Relaxed structures from a DFT study of these cases:
- Al on In's site with added H near the interface of amorphous Al2O3 on amorphous In3GaZn2O8
- Al on In's site near the interface of amorphous Al2O3 on amorphous In3GaZn2O8

They can include metastable forms and reference structures, such as a clean host or a free molecule. Learned potentials proposed many of the starting structures, and made any amorphous part.

A periodic cell (Al53Ga10HIn29O158Zn20, charge -1), relaxed in r2SCAN:
271
Lattice="11 0 0 0 11 0 0 0 26.1985" pbc="T T T"
O 7.545 9.484 0.223
O 0.34 10.074 0.197
In 8.246 3.532 0.386
In 2.56 3.768 0.639
O 5.553 7.175 0.619
Zn 6.955 0.242 0.829
Zn 3.588 0.366 0.767
O 9.208 5.201 1.029
O 5.968 3.197 1.139
Ga 5.735 5.282 1.054
In 3.477 7.479 1.106
O 1.318 7.734 1.15
In 9.396 9.12 1.074
O 3.852 5.243 1.411
In 0.083 6.032 1.425
Zn 0.058 2.442 1.622
O 9.188 2.269 1.712
O 3.263 9.7 1.738
O 3.273 2.062 1.9
Zn 1.328 9.731 1.962
O 1.033 4.01 2.277
O 5.848 0.128 2.426
O 9.43 7.51 2.402
O 8.833 10.55 2.547
O 0.867 0.819 2.573
Zn 8.436 5.754 2.739
In 5.323 2.135 2.795
O 6.505 5.658 2.771
O 3.929 7.291 3.173
Zn 4.119 5.209 3.425
Ga 10.306 0.124 3.493
Ga 2.336 1.595 3.491
Zn 8.863 2.761 3.537
O 0.546 6.532 3.621
O 0.213 9.463 3.615
In 4.266 9.51 3.58
O 7.153 2.003 3.938
O 9.425 4.536 4.04
Ga 10.157 7.753 4.12
O 4.726 3.555 4.176
O 6.124 8.968 4.243
In 7.245 10.746 4.178
O 3.593 0.456 4.269
In 0.639 4.459 4.344
Zn 2.29 7.154 4.281
O 10.031 1.528 4.599
In 6.361 6.919 4.615
O 2.648 5.325 4.831
O 1.77 2.623 4.913
O 8.494 7.154 5.002
O 2.881 8.782 5.184
Zn 1.101 9.523 5.392
In 6.313 2.945 5.63
O 8.83 10.198 5.569
O 6.808 5.059 5.757
O 10.78 8.129 5.892
O 6.357 0.568 6.019
Zn 4.325 0.626 6.064
In 8.932 5.026 6.091
In 3.123 4.038 6.31
O 0.098 4.894 6.337
O 5.094 6.993 6.31
In 9.166 1.077 6.481
Zn 1.21 1.634 6.557
O 4.516 2.503 6.639
O 8.148 2.989 6.739
In 8.813 8.44 6.847
O 1.115 10.696 6.867
Zn 0.339 6.627 7.104
In 3.797 8.366 7.093
Zn 5.821 5.56 7.418
O 10.628 2.002 7.541
O 4.274 10.415 7.594
O 9.316 6.471 7.673
O 2.126 2.902 7.787
O 1.683 7.835 7.885
O 7.144 8.784 8.029
In 6.408 10.782 8.052
O 4.147 4.819 8.169
Ga 0.875 9.532 8.254
O 8.356 0.584 8.392
In 4.058 2.698 8.748
In 7.809 2.768 8.864
O 10.125 9.204 8.873
O 5.943 1.729 8.967
O 6.862 4.759 8.955
In 0.373 3.115 9.087
O 4.129 8.206 9.165
Zn 8.607 5.629 9.286
O 9.462 3.876 9.731
Zn 2.343 7.612 9.878
In 6.342 8.009 9.877
O 1.74 9.826 9.858
In 3.89 10.224 9.883
O 3.236 1.229 10.028
In 9.269 0.061 10.18
In 5.031 5.401 10.267
O 6.01 10.146 10.254
Ga 10.189 8.065 10.403
O 10.776 1.467 10.451
O 1.734 3.83 10.484
O 8.703 7.002 10.645
Zn 1.439 0.569 10.673
O 0.646 7.01 10.7
O 4.655 3.379 10.766
O 7.97 1.67 10.901
Zn 5.972 1.75 10.963
O 3.321 6.567 11.247
Ga 2.988 2.817 11.538
O 9.871 9.538 11.584
In 9.352 2.898 11.837
In 1.512 5.435 11.93
O 3.747 9.345 11.966
O 2.14 1.325 12.327
Zn 8.91 6.006 12.329
Al 4.407 7.489 12.432
O 10.561 4.467 12.505
O 6.048 8.289 12.525
Zn 5.617 10.203 12.535
O 5.282 5.802 12.559
O 5.396 1.11 12.669
O 7.9 4.433 12.687
H 6.217 5.597 12.715
O 2.824 4.06 12.892
O 10.104 1.442 13.294
Ga 9.992 8.984 13.353
Ga 0.921 1.44 13.644
O 8.828 7.527 13.573
In 2.519 9.446 13.614
O 0.686 8.346 13.764
Zn 4.17 4.762 13.967
O 3.541 7.544 13.957
O 1.015 5.65 14.149
Ga 5.945 1.927 14.19
Al 10.953 4.287 14.247
O 5.745 3.742 14.391
Al 7.573 4.102 14.399
In 7.021 8.238 14.402
O 7.761 2.297 14.513
O 6.418 10.239 14.569
O 1.357 10.914 14.555
O 0.906 2.898 14.742
O 9.489 9.917 14.87
Al 0.811 7.099 15.027
In 9.243 1.029 15.229
O 9.453 4.485 15.214
O 7.275 5.654 15.376
O 3.113 9.361 15.696
O 4.074 5.7 15.804
Al 3.694 7.607 15.806
O 5.287 1.419 15.895
O 10.302 7.222 15.94
O 5.633 7.607 15.917
Al 8.901 6.11 16.088
Al 1.855 10.479 16.249
Al 6.217 10.914 16.177
O 2.017 6.898 16.254
Al 9.784 8.913 16.329
O 2.996 3.445 16.355
Al 5.747 5.764 16.397
Al 1.278 2.637 16.523
Al 2.456 5.146 16.613
O 8.139 8.177 16.574
O 10.426 2.037 16.709
O 7.876 0.272 16.767
O 2.059 1.092 16.857
Al 4.556 2.777 16.878
O 0.322 9.688 16.925
O 0.649 4.323 17.012
O 5.722 4.112 17.236
Al 9.792 3.623 17.28
O 5.558 9.774 17.346
Al 6.558 8.194 17.453
O 8.868 5.182 17.619
O 8.045 2.853 17.746
O 3.916 7.724 17.851
O 6.575 6.356 17.972
Al 7.25 4.398 18.125
O 2.63 10.228 18.205
Al 7.923 1.193 18.28
Al 4.133 9.383 18.306
O 4.234 1.956 18.404
O 2.572 5.29 18.394
Al 2.561 1.113 18.677
Al 0.862 9.608 18.654
O 1.446 2.569 18.751
Al 2.72 6.949 18.891
Al 1.113 4.378 19.003
O 6.491 0.591 19.148
O 10.198 3.493 19.118
O 1.34 7.991 19.145
O 6.847 8.53 19.211
O 10.155 9.091 19.239
O 9.33 0.874 19.323
O 0.052 5.757 19.422
O 0.801 0.206 19.515
Al 10.884 1.857 19.461
Al 7.204 6.796 19.679
Al 5.083 1.541 19.933
O 7.476 4.719 19.875
Al 9.434 5.031 19.883
Al 10.662 7.436 19.88
O 8.918 6.803 20.009
O 4.545 9.374 20.112
Al 9.475 10.354 20.231
Al 6.389 9.995 20.252
O 3.341 0.901 20.391
O 3.422 6.793 20.514
O 5.886 2.842 20.95
O 1.833 4.315 20.86
O 5.922 6.405 20.863
O 7.971 10.213 21.052
O 0.431 1.911 21.221
Al 6.118 4.646 21.302
Al 4.811 7.78 21.272
Al 0.954 0.203 21.41
O 5.563 0.373 21.364
O 2.076 9.834 21.525
Al 3.795 10.502 21.456
O 9.816 4.645 21.592
Al 2.925 5.506 21.601
O 0.13 7.45 21.599
O 10.415 10.411 21.703
Al 1.351 3.106 22.047
O 6.157 8.794 21.954
O 4.343 4.591 22.191
Al 6.48 1.693 22.284
Al 1.683 8.161 22.365
Al 0.084 5.766 22.485
O 3.608 8.267 22.568
Al 7.538 9.586 22.641
O 8.145 2.29 22.672
O 7.159 4.855 22.818
O 1.864 6.305 22.769
Al 8.798 4.09 22.937
O 2.738 2.42 22.983
O 0.613 4.045 23.304
O 3.966 10.92 23.278
O 0.991 0.422 23.41
Al 10.446 10.018 23.404
Al 4.115 3.412 23.497
O 8.966 8.918 23.457
O 7.008 0.09 23.558
O 5.561 2.395 23.674
O 9.803 5.905 23.742
O 0.727 8.809 23.846
Al 2.626 0.862 23.853
O 4.972 6.428 24.091
Al 8.508 1.499 24.247
Al 6.526 5.762 24.225
Al 4.11 7.899 24.201
Al 5.388 10.801 24.345
Al 9.223 7.393 24.401
O 9.811 0.33 24.551
O 9.315 3.37 24.579
O 7.524 7.124 24.823
O 5.35 9.095 24.805
Al 0.049 3.849 24.94
O 3.981 3.398 25.283
O 2.787 8.046 25.342
Al 0.508 0.613 25.35
O 2.328 0.624 25.534
O 7.439 1.789 25.649
Al 5.657 2.586 25.586
O 6.574 4.617 25.575
Al 0.99 8.41 25.616
O 5.162 0.766 25.823
O 10.231 7.778 25.791
Al 6.519 8.216 25.815
O 0.427 2.334 25.851
O 0.984 4.954 25.957

A periodic cell (Al53Ga10HIn29O158Zn20, charge -1), relaxed in r2SCAN:
271
Lattice="11 0 0 0 11 0 0 0 26.1985" pbc="T T T"
O 7.556 9.493 0.217
O 0.342 10.073 0.186
In 8.216 3.549 0.413
In 2.556 3.755 0.646
O 5.53 7.169 0.58
Zn 7.012 0.264 0.85
Zn 3.61 0.352 0.778
O 9.216 5.213 0.989
Ga 5.72 5.284 1.042
O 5.972 3.199 1.134
In 3.459 7.471 1.106
O 1.306 7.739 1.145
In 9.404 9.114 1.079
O 3.845 5.234 1.405
In 0.092 6.023 1.429
Zn 0.037 2.43 1.631
O 9.166 2.264 1.704
O 3.261 9.684 1.727
O 3.271 2.05 1.897
Zn 1.326 9.733 1.964
O 1.021 3.998 2.261
O 5.848 0.135 2.404
O 9.427 7.506 2.4
O 8.826 10.56 2.531
O 0.843 0.802 2.563
O 6.512 5.645 2.739
Zn 8.443 5.753 2.711
In 5.316 2.135 2.791
O 3.92 7.273 3.163
Zn 4.115 5.209 3.426
Ga 10.288 0.113 3.515
Ga 2.322 1.561 3.473
Zn 8.852 2.754 3.536
O 0.545 6.516 3.606
O 0.2 9.452 3.612
In 4.259 9.474 3.579
O 7.145 1.995 3.939
O 9.416 4.533 4.014
Ga 10.17 7.739 4.119
O 4.696 3.541 4.189
O 6.136 8.943 4.201
In 7.235 10.727 4.15
O 3.557 0.409 4.261
In 0.62 4.442 4.328
Zn 2.286 7.133 4.289
O 10.025 1.535 4.606
In 6.383 6.902 4.587
O 2.625 5.301 4.815
O 1.754 2.595 4.892
O 8.517 7.145 5.008
O 2.902 8.744 5.196
Zn 1.134 9.516 5.36
In 6.291 2.92 5.626
O 8.83 10.2 5.554
O 6.812 5.029 5.724
O 10.829 8.104 5.896
O 6.314 0.539 5.985
Zn 4.278 0.558 6.053
In 8.927 5.025 6.071
In 3.103 3.942 6.229
O 0.078 4.849 6.331
O 5.093 6.936 6.265
In 9.118 1.083 6.478
Zn 1.171 1.589 6.523
O 4.496 2.433 6.638
O 8.107 2.994 6.783
In 8.853 8.443 6.832
O 1.196 10.657 6.861
Zn 0.355 6.579 7.1
In 3.804 8.263 7.103
Zn 5.808 5.521 7.365
O 10.613 1.914 7.554
O 4.273 10.328 7.616
O 2.088 2.863 7.749
O 9.323 6.464 7.671
O 1.732 7.769 7.915
O 7.11 8.801 7.941
In 6.396 10.812 7.995
O 4.116 4.762 8.148
Ga 0.865 9.473 8.205
O 8.307 0.608 8.41
In 3.973 2.604 8.724
O 10.11 9.168 8.798
In 7.726 2.812 8.885
O 5.893 1.71 8.989
O 6.754 4.912 9.014
In 0.329 3.079 9.063
O 4.295 8.006 9.198
Zn 8.607 5.629 9.264
O 9.415 3.896 9.733
In 6.47 8.097 9.788
O 1.743 9.722 9.828
In 3.867 10.143 9.789
Zn 2.265 7.577 9.902
O 3.192 1.14 10.033
In 4.742 5.306 10.132
In 9.22 0.103 10.202
Ga 10.094 8.057 10.345
O 5.97 10.102 10.339
O 1.781 3.772 10.402
O 10.764 1.458 10.458
O 8.421 7.211 10.454
Zn 1.388 0.489 10.632
O 0.501 6.93 10.643
O 4.589 3.321 10.77
O 7.912 1.733 10.934
Zn 5.935 1.827 11.009
O 3.218 6.476 11.28
O 5.816 6.684 11.33
Ga 2.94 2.725 11.54
O 9.884 9.523 11.549
In 1.388 5.327 11.823
In 9.267 2.981 11.869
O 3.599 9.227 11.88
Zn 7.734 6.401 12.176
Al 4.432 7.571 12.245
O 2.083 1.232 12.333
Zn 5.516 10.264 12.366
O 10.774 4.138 12.544
O 5.276 1.103 12.669
O 7.88 4.54 12.662
O 2.809 4.044 12.842
O 5.771 8.518 13.021
O 10.034 1.444 13.349
Ga 9.903 8.944 13.309
O 8.557 7.654 13.483
In 2.397 9.497 13.519
Ga 0.845 1.424 13.636
H 2.909 6.556 13.777
O 0.619 8.326 13.765
O 3.528 7.3 13.857
O 1.043 5.662 14.136
Al 7.246 4.085 14.226
Ga 5.957 1.681 14.269
O 5.539 3.591 14.252
Al 0.058 4.219 14.261
Zn 3.736 4.133 14.427
O 7.7 2.371 14.502
In 7.058 8.644 14.598
O 1.315 10.91 14.576
O 6.506 10.675 14.737
O 1.023 2.846 14.784
O 9.436 9.922 14.833
Al 0.703 7.089 15.039
In 9.174 1.072 15.248
O 9.659 4.413 15.334
O 7.257 5.52 15.372
O 3.085 9.294 15.552
O 4.041 5.731 15.889
O 10.142 7.234 15.873
Al 3.685 7.599 15.896
O 5.618 7.636 15.947
Al 8.931 5.911 15.983
O 5.298 1.507 16.069
O 1.956 6.916 16.237
Al 1.879 10.457 16.238
O 3.057 3.486 16.306
Al 9.738 8.965 16.321
Al 6.256 0.063 16.437
Al 5.75 5.808 16.405
Al 1.277 2.598 16.569
O 8.043 8.48 16.61
O 10.453 2.033 16.741
Al 2.409 5.184 16.691
O 7.955 0.344 16.891
O 2.119 1.081 16.856
O 0.319 9.663 16.908
Al 4.577 2.83 17.002
O 0.731 4.328 17.037
Al 9.816 3.644 17.243
O 5.724 4.167 17.272
O 5.509 9.796 17.395
Al 6.533 8.229 17.5
O 8.885 5.207 17.616
O 8.065 2.895 17.775
O 3.87 7.738 17.866
O 6.61 6.399 17.964
Al 7.274 4.44 18.124
O 2.621 10.198 18.157
Al 7.959 1.269 18.384
O 2.584 5.305 18.448
Al 4.118 9.379 18.38
O 4.194 2.029 18.5
Al 0.844 9.615 18.646
Al 2.55 1.096 18.706
O 1.464 2.574 18.73
Al 1.11 4.383 19.041
Al 2.709 6.961 18.957
O 6.474 0.622 19.139
O 10.237 3.522 19.106
O 1.334 8.01 19.163
O 6.821 8.54 19.251
O 10.152 9.118 19.253
O 9.347 0.921 19.411
O 0.06 5.785 19.419
O 0.829 0.224 19.492
Al 10.903 1.877 19.465
Al 7.209 6.807 19.699
O 7.489 4.744 19.874
Al 9.446 5.05 19.882
Al 10.658 7.457 19.898
Al 5.069 1.547 19.989
O 8.923 6.824 20.016
O 4.531 9.361 20.148
Al 6.376 9.995 20.296
Al 9.471 10.369 20.262
O 3.331 0.857 20.411
O 3.425 6.802 20.558
O 1.826 4.323 20.875
O 5.921 6.399 20.867
O 5.913 2.836 20.973
O 7.965 10.231 21.068
O 0.456 1.922 21.211
Al 6.127 4.641 21.315
Al 4.826 7.766 21.325
Al 0.968 0.214 21.425
O 5.563 0.369 21.372
O 2.054 9.819 21.515
Al 3.778 10.462 21.501
O 9.83 4.653 21.582
Al 2.927 5.503 21.63
O 0.129 7.453 21.612
O 10.424 10.428 21.713
O 6.17 8.795 21.963
Al 1.349 3.113 22.069
O 4.346 4.579 22.184
Al 6.508 1.676 22.32
Al 1.677 8.173 22.381
Al 0.084 5.775 22.494
O 3.61 8.321 22.579
O 8.166 2.309 22.683
Al 7.539 9.601 22.665
O 7.167 4.87 22.817
O 1.867 6.317 22.783
O 2.742 2.436 22.988
Al 8.814 4.133 22.95
O 0.603 4.058 23.314
O 3.963 10.934 23.291
O 1.01 0.438 23.396
Al 10.449 10.034 23.417
O 6.985 0.098 23.547
Al 4.126 3.414 23.504
O 8.971 8.931 23.461
O 5.568 2.4 23.678
O 9.77 5.906 23.721
O 0.729 8.826 23.847
Al 2.633 0.884 23.871
O 4.976 6.456 24.003
Al 6.518 5.779 24.218
Al 4.111 7.917 24.212
Al 8.573 1.58 24.274
Al 9.213 7.399 24.402
Al 5.388 10.812 24.36
O 9.83 0.356 24.55
O 9.325 3.384 24.587
O 7.513 7.139 24.817
O 5.349 9.106 24.812
Al 0.056 3.855 24.961
O 3.981 3.401 25.282
O 2.779 8.037 25.334
Al 0.52 0.615 25.37
O 2.334 0.63 25.545
O 7.45 1.802 25.642
Al 5.659 2.586 25.587
O 6.552 4.626 25.557
Al 0.985 8.412 25.618
O 5.163 0.781 25.823
O 10.232 7.778 25.777
Al 6.52 8.232 25.825
O 0.431 2.337 25.855
O 0.998 4.966 25.95

A periodic cell (Al53Ga10HIn29O158Zn20, charge +1), relaxed in r2SCAN:
271
Lattice="11 0 0 0 11 0 0 0 26.1985" pbc="T T T"
O 7.54 9.475 0.25
O 0.336 10.068 0.213
In 8.246 3.516 0.401
In 2.556 3.752 0.646
O 5.551 7.157 0.628
Zn 6.937 0.233 0.831
Zn 3.596 0.344 0.778
O 9.219 5.185 1.023
Ga 5.732 5.267 1.055
In 3.475 7.459 1.108
In 9.395 9.114 1.088
O 5.975 3.192 1.159
O 1.322 7.731 1.167
O 3.854 5.221 1.424
In 0.085 6.033 1.421
Zn 0.051 2.438 1.626
O 9.185 2.245 1.722
O 3.269 9.681 1.746
O 3.288 2.044 1.917
Zn 1.334 9.718 1.962
O 1.036 3.993 2.283
O 5.841 0.116 2.447
O 9.427 7.501 2.419
O 0.858 0.803 2.566
O 8.836 10.534 2.574
Zn 8.444 5.74 2.72
In 5.323 2.13 2.803
O 6.512 5.63 2.776
O 3.942 7.271 3.174
Zn 4.116 5.197 3.423
Ga 10.313 0.119 3.496
Ga 2.33 1.556 3.474
Zn 8.865 2.749 3.538
O 0.552 6.523 3.627
O 0.218 9.453 3.625
In 4.284 9.478 3.573
O 7.156 1.987 3.945
O 9.426 4.524 4.033
Ga 10.176 7.747 4.127
O 4.694 3.533 4.22
In 7.256 10.715 4.159
O 3.543 0.395 4.286
In 0.63 4.45 4.331
Zn 2.3 7.134 4.27
O 6.139 8.941 4.251
O 10.037 1.518 4.615
In 6.389 6.894 4.583
O 2.639 5.306 4.83
O 1.761 2.591 4.894
O 8.52 7.143 5.027
O 2.922 8.732 5.207
Zn 1.157 9.509 5.355
In 6.319 2.905 5.63
O 8.82 10.187 5.594
O 6.833 5.014 5.73
O 10.83 8.117 5.912
O 6.326 0.527 5.99
Zn 4.299 0.548 6.052
In 8.944 5.031 6.073
In 3.144 3.896 6.173
O 0.09 4.853 6.338
O 5.117 6.917 6.268
In 9.16 1.069 6.483
Zn 1.176 1.593 6.523
O 4.53 2.42 6.648
O 8.138 2.977 6.768
In 8.85 8.431 6.843
O 1.192 10.661 6.849
Zn 0.375 6.585 7.084
In 3.836 8.253 7.091
Zn 5.829 5.501 7.364
O 10.634 1.924 7.577
O 4.29 10.314 7.606
O 2.123 2.863 7.726
O 9.344 6.467 7.678
O 1.752 7.778 7.904
O 7.128 8.773 7.983
In 6.415 10.789 7.992
O 4.139 4.761 8.15
Ga 0.881 9.476 8.189
O 8.33 0.572 8.385
In 4 2.624 8.725
O 10.128 9.188 8.803
O 5.932 1.728 8.942
In 7.765 2.807 8.856
O 6.784 4.896 8.994
In 0.399 3.099 9.065
O 4.333 7.999 9.171
Zn 8.618 5.625 9.264
O 9.451 3.886 9.671
In 6.47 8.111 9.845
O 1.759 9.73 9.806
In 3.885 10.127 9.778
Zn 2.259 7.593 9.893
O 3.256 1.135 10.009
In 9.297 0.089 10.137
In 4.713 5.321 10.126
Ga 10.092 8.052 10.338
O 5.995 10.146 10.273
O 10.82 1.445 10.425
O 1.877 3.825 10.366
O 8.415 7.215 10.435
Zn 1.461 0.501 10.635
O 0.497 6.936 10.621
O 4.66 3.328 10.79
O 7.965 1.689 10.868
Zn 5.978 1.756 10.93
O 3.228 6.521 11.242
O 5.809 6.657 11.319
Ga 2.977 2.763 11.54
O 9.83 9.528 11.514
In 9.323 2.946 11.774
O 3.662 9.293 11.845
In 1.473 5.384 11.874
Zn 7.736 6.392 12.167
O 2.098 1.302 12.304
Al 4.428 7.594 12.316
O 10.882 4.044 12.392
Zn 5.491 10.287 12.353
O 7.895 4.49 12.526
O 5.326 1.141 12.624
O 2.934 4.093 12.822
O 5.919 8.543 12.874
H 5.488 3.783 13.003
O 10.022 1.436 13.323
Ga 9.894 8.944 13.284
O 8.57 7.632 13.468
Ga 0.846 1.4 13.608
In 2.465 9.381 13.568
O 0.601 8.323 13.69
O 3.548 7.485 13.863
O 5.62 3.701 13.963
O 0.954 5.627 14.05
Al 10.988 4.188 14.125
Ga 6.023 1.628 14.236
Al 7.624 4.141 14.232
O 7.691 2.382 14.535
Zn 3.704 4.376 14.452
O 1.345 10.887 14.521
In 7.053 8.648 14.577
O 0.958 2.854 14.735
O 6.468 10.697 14.723
O 9.417 9.916 14.807
O 9.427 4.501 14.905
Al 0.72 7.068 14.943
In 9.168 1.049 15.24
O 7.221 5.579 15.3
O 3.08 9.335 15.631
Al 3.671 7.601 15.732
O 4.053 5.735 15.849
O 10.165 7.229 15.816
Al 8.925 5.938 15.878
O 5.622 7.667 15.923
O 5.276 1.582 15.991
O 1.944 6.896 16.168
Al 1.851 10.482 16.227
O 3.011 3.523 16.277
Al 9.749 8.943 16.293
Al 6.204 0.101 16.432
Al 5.76 5.849 16.375
Al 1.219 2.624 16.513
O 8.047 8.478 16.583
O 10.39 2.068 16.697
Al 2.339 5.204 16.688
O 2.055 1.113 16.847
O 7.907 0.373 16.874
O 0.293 9.688 16.902
Al 4.531 2.861 16.986
O 0.637 4.323 17.004
O 5.73 4.172 17.188
Al 9.781 3.576 17.422
O 5.494 9.819 17.383
O 8.877 5.141 17.454
Al 6.527 8.251 17.483
O 8.042 2.883 17.857
O 6.629 6.394 17.939
O 3.876 7.72 17.857
Al 7.262 4.459 18.093
O 2.599 10.229 18.167
Al 4.088 9.37 18.342
Al 7.936 1.241 18.405
O 2.536 5.304 18.435
O 4.179 2.036 18.472
Al 0.834 9.614 18.645
Al 2.523 1.106 18.703
O 1.424 2.579 18.762
Al 2.717 6.962 18.946
O 6.446 0.611 19.142
Al 1.106 4.378 19.099
O 1.327 7.997 19.145
O 10.204 3.503 19.198
O 6.814 8.541 19.236
O 10.152 9.104 19.262
O 9.341 0.899 19.414
O 0.027 5.759 19.443
O 0.814 0.215 19.528
Al 10.896 1.856 19.539
Al 7.204 6.811 19.688
O 7.497 4.765 19.851
Al 10.662 7.448 19.905
Al 5.053 1.555 19.977
Al 9.426 5.052 19.981
O 8.917 6.824 20.03
O 4.518 9.366 20.135
Al 6.361 9.991 20.291
Al 9.468 10.347 20.273
O 3.331 0.876 20.401
O 3.413 6.787 20.553
O 1.828 4.314 20.896
O 5.914 6.403 20.861
O 5.902 2.85 20.962
O 7.954 10.219 21.068
O 0.451 1.906 21.265
Al 6.111 4.652 21.324
Al 4.808 7.774 21.301
O 5.556 0.38 21.381
Al 0.956 0.192 21.457
O 2.065 9.819 21.543
Al 3.779 10.483 21.488
Al 2.925 5.506 21.649
O 0.139 7.436 21.621
O 9.819 4.644 21.651
O 10.411 10.406 21.734
O 6.15 8.8 21.962
Al 1.362 3.102 22.097
O 4.345 4.583 22.208
Al 6.485 1.693 22.306
Al 1.682 8.159 22.396
Al 0.092 5.768 22.544
O 3.608 8.277 22.588
O 8.148 2.286 22.693
Al 7.535 9.581 22.662
O 7.161 4.858 22.828
O 1.87 6.308 22.813
O 2.751 2.415 23.007
Al 8.789 4.077 22.98
O 0.625 4.05 23.338
O 3.966 10.915 23.298
O 1.001 0.418 23.43
Al 10.436 10.005 23.435
Al 4.123 3.41 23.523
O 8.959 8.906 23.477
O 7.009 0.086 23.575
O 5.566 2.393 23.692
O 9.81 5.897 23.791
Al 2.633 0.86 23.884
O 0.721 8.804 23.867
O 4.971 6.425 24.085
Al 6.523 5.758 24.241
Al 4.111 7.896 24.22
Al 8.507 1.483 24.266
Al 9.218 7.386 24.433
Al 5.389 10.793 24.362
O 9.814 0.322 24.572
O 9.317 3.359 24.605
O 7.521 7.114 24.847
O 5.354 9.088 24.822
Al 0.045 3.855 24.968
O 3.986 3.39 25.305
Al 0.51 0.609 25.37
O 2.785 8.04 25.355
O 2.329 0.618 25.561
Al 5.663 2.582 25.601
O 6.567 4.599 25.58
Al 0.99 8.406 25.633
O 7.437 1.778 25.666
O 5.165 0.759 25.84
O 10.232 7.771 25.818
Al 6.518 8.208 25.836
O 0.438 2.335 25.865
O 0.993 4.957 25.974
